Relaxed structures from a DFT study of C2H4 adsorbed on amorphous Al2O3 with 7.2 F per nm²

They can include metastable forms and reference structures, such as a clean host or a free molecule. Learned potentials proposed many of the starting structures, and made any amorphous part.

A slab (Al36C2F8H10O53), relaxed in r2SCAN+rVV10 with the first 52 atoms held:
109
Lattice="10.3634 0 0 -0.0736 10.699 0 0 0 32" pbc="T T F"
H 0.559 4.656 5
H 9.607 0.713 5.199
H 5.632 10.403 5.731
O 0.467 5.129 5.829
O 9.748 10.666 5.761
H 9.216 6.821 6.071
O 5.081 10.394 6.52
H 5.85 3.325 6.611
H 1.074 0.032 6.696
O 8.667 6.339 6.703
O 9.895 2.857 6.856
O 7.309 9.059 6.923
O 7.394 1.112 7.008
O 5.21 2.731 7.013
O 2.407 3.369 7.13
Al 9.449 4.684 7.081
Al 1.776 5.05 7.104
O 2.843 6.349 7.106
Al 8.641 10.293 7.097
O 1.708 0.529 7.281
Al 1.059 2.227 7.485
Al 5.694 1.061 7.626
O 7.882 4.029 7.639
O 9.609 8.793 7.656
Al 8.473 2.212 7.85
Al 5.698 9.097 7.78
Al 8.071 7.673 7.858
O 3.776 9.044 8.201
Al 3.864 3.176 8.336
O 0.419 4.942 8.326
O 9.387 0.712 8.424
Al 3.141 7.388 8.432
O 4.031 1.361 8.509
O 6.329 7.542 8.528
Al 2.936 10.63 8.5
O 5.972 10.427 8.972
Al 6.879 4.149 9.114
O 0.801 2.328 9.245
O 5.134 4.168 9.174
Al 10.305 8.272 9.16
O 1.593 7.613 9.329
O 9.011 7.104 9.36
O 7.605 2.534 9.503
O 2.728 4.054 9.619
Al 0.226 0.58 9.739
O 4.096 6.629 9.674
Al 0.954 4.024 9.782
O 1.936 10.629 9.955
O 7.274 5.504 10.122
Al 5.875 6.843 10.183
O 9.971 9.604 10.252
Al 4.009 4.947 10.604
Al 8.877 5.944 10.707
Al 5.891 10.094 10.682
O 10.068 4.607 10.889
Al 8.131 1.842 11.044
Al 1.988 7.236 11.041
O 9.81 1.267 11.228
O 6.342 8.378 11.209
O 7.012 0.563 11.47
O 2.485 5.626 11.532
O 5.217 5.711 11.642
O 0.305 7.431 11.653
Al 2.602 10.427 11.686
O 4.459 10.552 11.659
Al 10.076 9.136 11.902
O 2.77 8.525 11.98
O 8.049 3.242 12.11
O 2.299 1.426 12.329
O 5.22 2.495 12.308
O 8.612 5.901 12.533
O 0.902 10.178 12.587
Al 9.553 4.276 12.71
Al 0.449 1.197 12.751
Al 5.747 0.694 12.939
F 0.421 3 12.933
O 8.841 8.51 12.944
Al 7.056 8.489 12.954
Al 3.616 2.326 13.055
Al 6.639 3.167 13.202
Al 2.264 5.22 13.272
Al 9.97 6.957 13.35
Al 5.14 5.949 13.374
O 0.553 5.429 13.474
O 3.216 3.872 13.596
Al 2.765 8.135 13.721
O 6.599 9.996 13.679
O 6.487 7.055 13.8
O 3.475 6.517 13.858
O 9.52 1.162 14.046
O 6.173 4.647 14.012
F 4.271 1.028 14.059
O 6.822 1.681 14.083
F 1.065 7.871 14.152
Al 7.67 5.645 14.312
O 8.719 4.084 14.393
Al 7.915 0.392 14.666
F 3.432 9.298 14.656
F 9.013 6.73 14.86
Al 9.418 2.621 15.136
F 8.23 9.881 15.749
F 0.505 2.969 15.849
F 8.295 1.8 16.14
H 5.68 6.349 16.484
C 6.754 6.384 16.63
H 7.213 7.367 16.645
H 6.987 4.288 16.84
C 7.46 5.265 16.825
H 8.525 5.303 17.027

A slab (Al36C2F8H10O53), relaxed in r2SCAN+rVV10 with the first 52 atoms held:
109
Lattice="10.3634 0 0 -0.0736 10.699 0 0 0 32" pbc="T T F"
H 0.559 4.656 5
H 9.607 0.713 5.199
H 5.632 10.403 5.731
O 0.467 5.129 5.829
O 9.748 10.666 5.761
H 9.216 6.821 6.071
O 5.081 10.394 6.52
H 5.85 3.325 6.611
H 1.074 0.032 6.696
O 8.667 6.339 6.703
O 9.895 2.857 6.856
O 7.309 9.059 6.923
O 7.394 1.112 7.008
O 5.21 2.731 7.013
O 2.407 3.369 7.13
Al 9.449 4.684 7.081
Al 1.776 5.05 7.104
O 2.843 6.349 7.106
Al 8.641 10.293 7.097
O 1.708 0.529 7.281
Al 1.059 2.227 7.485
Al 5.694 1.061 7.626
O 7.882 4.029 7.639
O 9.609 8.793 7.656
Al 8.473 2.212 7.85
Al 5.698 9.097 7.78
Al 8.071 7.673 7.858
O 3.776 9.044 8.201
Al 3.864 3.176 8.336
O 0.419 4.942 8.326
O 9.387 0.712 8.424
Al 3.141 7.388 8.432
O 4.031 1.361 8.509
O 6.329 7.542 8.528
Al 2.936 10.63 8.5
O 5.972 10.427 8.972
Al 6.879 4.149 9.114
O 0.801 2.328 9.245
O 5.134 4.168 9.174
Al 10.305 8.272 9.16
O 1.593 7.613 9.329
O 9.011 7.104 9.36
O 7.605 2.534 9.503
O 2.728 4.054 9.619
Al 0.226 0.58 9.739
O 4.096 6.629 9.674
Al 0.954 4.024 9.782
O 1.936 10.629 9.955
O 7.274 5.504 10.122
Al 5.875 6.843 10.183
O 9.971 9.604 10.252
Al 4.009 4.947 10.604
Al 8.878 5.944 10.707
Al 5.892 10.091 10.683
O 10.068 4.607 10.889
Al 8.133 1.839 11.043
Al 1.988 7.236 11.041
O 9.811 1.266 11.228
O 6.341 8.375 11.216
O 7.012 0.562 11.469
O 2.485 5.626 11.532
O 5.216 5.718 11.64
O 0.304 7.431 11.651
Al 2.6 10.426 11.686
O 4.458 10.548 11.659
Al 10.074 9.137 11.902
O 2.768 8.524 11.979
O 8.054 3.239 12.111
O 2.297 1.426 12.328
O 5.214 2.492 12.296
O 8.61 5.899 12.53
O 0.9 10.178 12.589
Al 9.554 4.277 12.713
Al 0.448 1.198 12.753
Al 5.743 0.69 12.938
F 0.424 3.002 12.932
O 8.839 8.509 12.942
Al 7.055 8.486 12.966
Al 3.614 2.327 13.051
Al 6.634 3.161 13.185
Al 2.265 5.22 13.271
Al 9.97 6.957 13.344
Al 5.141 5.956 13.372
O 0.554 5.43 13.472
O 3.217 3.873 13.596
Al 2.763 8.137 13.721
O 6.597 9.997 13.681
O 6.487 7.055 13.826
O 3.475 6.518 13.857
O 9.517 1.171 14.046
O 6.176 4.645 13.981
F 4.269 1.031 14.057
O 6.817 1.683 14.077
F 1.062 7.871 14.15
Al 7.67 5.64 14.308
O 8.721 4.092 14.403
F 3.427 9.305 14.65
Al 7.913 0.398 14.665
F 9.009 6.732 14.849
Al 9.416 2.626 15.142
F 8.241 9.89 15.744
F 0.508 2.964 15.849
F 8.285 1.808 16.139
H 5.549 5.597 16.489
H 6.689 4.17 16.741
C 6.555 5.246 16.691
C 7.553 6.098 16.931
H 7.413 7.173 16.905
H 8.547 5.744 17.182

A slab (Al36C2F8H10O53), relaxed in r2SCAN+rVV10 with the first 52 atoms held:
109
Lattice="10.3634 0 0 -0.0736 10.699 0 0 0 32" pbc="T T F"
H 0.559 4.656 5
H 9.607 0.713 5.199
H 5.632 10.403 5.731
O 0.467 5.129 5.829
O 9.748 10.666 5.761
H 9.216 6.821 6.071
O 5.081 10.394 6.52
H 5.85 3.325 6.611
H 1.074 0.032 6.696
O 8.667 6.339 6.703
O 9.895 2.857 6.856
O 7.309 9.059 6.923
O 7.394 1.112 7.008
O 5.21 2.731 7.013
O 2.407 3.369 7.13
Al 9.449 4.684 7.081
Al 1.776 5.05 7.104
O 2.843 6.349 7.106
Al 8.641 10.293 7.097
O 1.708 0.529 7.281
Al 1.059 2.227 7.485
Al 5.694 1.061 7.626
O 7.882 4.029 7.639
O 9.609 8.793 7.656
Al 8.473 2.212 7.85
Al 5.698 9.097 7.78
Al 8.071 7.673 7.858
O 3.776 9.044 8.201
Al 3.864 3.176 8.336
O 0.419 4.942 8.326
O 9.387 0.712 8.424
Al 3.141 7.388 8.432
O 4.031 1.361 8.509
O 6.329 7.542 8.528
Al 2.936 10.63 8.5
O 5.972 10.427 8.972
Al 6.879 4.149 9.114
O 0.801 2.328 9.245
O 5.134 4.168 9.174
Al 10.305 8.272 9.16
O 1.593 7.613 9.329
O 9.011 7.104 9.36
O 7.605 2.534 9.503
O 2.728 4.054 9.619
Al 0.226 0.58 9.739
O 4.096 6.629 9.674
Al 0.954 4.024 9.782
O 1.936 10.629 9.955
O 7.274 5.504 10.122
Al 5.875 6.843 10.183
O 9.971 9.604 10.252
Al 4.009 4.947 10.604
Al 8.878 5.944 10.707
Al 5.893 10.09 10.683
O 10.068 4.607 10.889
Al 8.133 1.839 11.042
Al 1.988 7.236 11.041
O 9.811 1.266 11.228
O 6.342 8.375 11.216
O 7.012 0.562 11.469
O 2.485 5.626 11.532
O 5.216 5.718 11.64
O 0.304 7.431 11.651
Al 2.6 10.426 11.686
O 4.458 10.548 11.659
Al 10.074 9.137 11.902
O 2.768 8.524 11.979
O 8.054 3.239 12.111
O 2.297 1.426 12.328
O 5.214 2.492 12.296
O 8.61 5.899 12.531
O 0.9 10.178 12.589
Al 9.554 4.276 12.713
Al 0.448 1.198 12.752
Al 5.743 0.69 12.938
F 0.424 3.002 12.931
O 8.839 8.508 12.942
Al 7.055 8.486 12.966
Al 3.613 2.327 13.051
Al 6.634 3.161 13.184
Al 2.265 5.22 13.271
Al 9.97 6.957 13.344
Al 5.141 5.956 13.372
O 0.554 5.43 13.472
O 3.217 3.873 13.596
Al 2.762 8.136 13.721
O 6.597 9.997 13.681
O 6.487 7.055 13.827
O 3.475 6.518 13.858
O 9.517 1.171 14.046
O 6.176 4.644 13.981
F 4.27 1.031 14.057
O 6.817 1.682 14.077
F 1.062 7.87 14.151
Al 7.671 5.639 14.308
O 8.722 4.092 14.403
F 3.426 9.305 14.65
Al 7.913 0.398 14.665
F 9.009 6.732 14.849
Al 9.417 2.626 15.142
F 8.243 9.89 15.743
F 0.508 2.964 15.849
F 8.285 1.808 16.139
H 5.556 5.597 16.498
H 6.686 4.159 16.73
C 6.56 5.236 16.691
C 7.565 6.079 16.934
H 7.432 7.155 16.92
H 8.558 5.716 17.175
